Relaxed crystal structures

V6FeSi (Pm-3), relaxed in r2SCAN:
{"group": "Pm-3", "cell": {"a": 4.655}, "sites": [["V", "6f", 0.2461, 0, 0.5], ["Fe", "1a", 0, 0, 0], ["Si", "1b", 0.5, 0.5, 0.5]]}

VCr2Si (P42/mmc), relaxed in r2SCAN:
{"group": "P4_2/mmc", "cell": {"a": 4.547, "c": 4.52}, "sites": [["V", "2e", 0, 0, 0.25], ["Cr", "4k", 0.2536, 0.5, 0.5], ["Si", "2c", 0, 0.5, 0]]}
